Orthorhombic Mg2CuGaSe4 from first principles

Mg2CuGaSe4 was modelled from Mg2CuGaSe4 (I-42m; itself a constructed crystal) by rearranging the Mg and Ga atoms into a pattern of space group Ama2.

HSE06: hybrid DFT (VASP), gave the structure
r2SCAN: meta-GGA DFT (VASP), relaxed for itself
PET-MAD-S 1.6: machine-learned potential, relaxed for itself

Computing times, on virtual CPUs of a shared AMD EPYC server
Method | k-points | One run
HSE06 (VASP) | 2×2×2 | 5.6 min on 16 CPUs
r2SCAN (VASP) | 4×4×3 | 4.5 min on 8 CPUs
ωB97X (VASP) | 2×2×2 | 3.4 min on 12 CPUs
PET-MAD-S 1.6 | n/a | under 1 s on 1 CPU
One run is the wall time to compute the 16-atom cell from scratch, at fixed geometry with those k-points, plus any analysis of its bands, orbitals and charges, which differs between methods. Semilocal runs correct the energies, forces and stresses of HSE06 (VASP) for a coarse k-mesh, and a single run's time leaves them out.

The HSE06 k-mesh is coarse, which can put its gap about 0.05 eV off.

The crystal is orthorhombic, Ama2 (No. 40), with a = 8.130 Å, b = 8.157 Å, c = 11.713 Å. Its sites are Mg 4a (0, 0, 0.5064), 4b (1/4, 0.260, 0.2496); Ga 4a (0, 0, 0.9927); Cu 4b (1/4, 0.247, 0.7502); Se 4b (1/4, 0.009, 0.6284), 4b (3/4, 0.008, 0.1202), 8c (0.008, 0.244, 0.8763).

Band gap (eV): HSE06 gives 1.24, r2SCAN gives 0.45
Formation energy (eV/atom): HSE06 gives −0.983, r2SCAN gives −0.973, PET-MAD-S 1.6 gives −0.977
Volume per atom (Å³): HSE06 gives 24.27, r2SCAN gives 24.03, PET-MAD-S 1.6 gives 24.12
Bulk modulus (GPa): PET-MAD-S 1.6 gives 53

In HSE06 the gap is direct in this ordered cell; the valence edge is mainly Se p and Cu d. ωB97X typically makes a semiconductor's gap 4.2 eV too wide. The hybrid ωB97X in the program VASP disagrees on the band gap, giving 5.60 eV. PBEsol in the program Quantum ESPRESSO disagrees on the band gap, giving 0.11 eV.

At 0 K, PET-MAD-S 1.6 finds no imaginary vibration at the zone centre. In HSE06 another ordering, of space group C2, lies 29 meV/atom lower.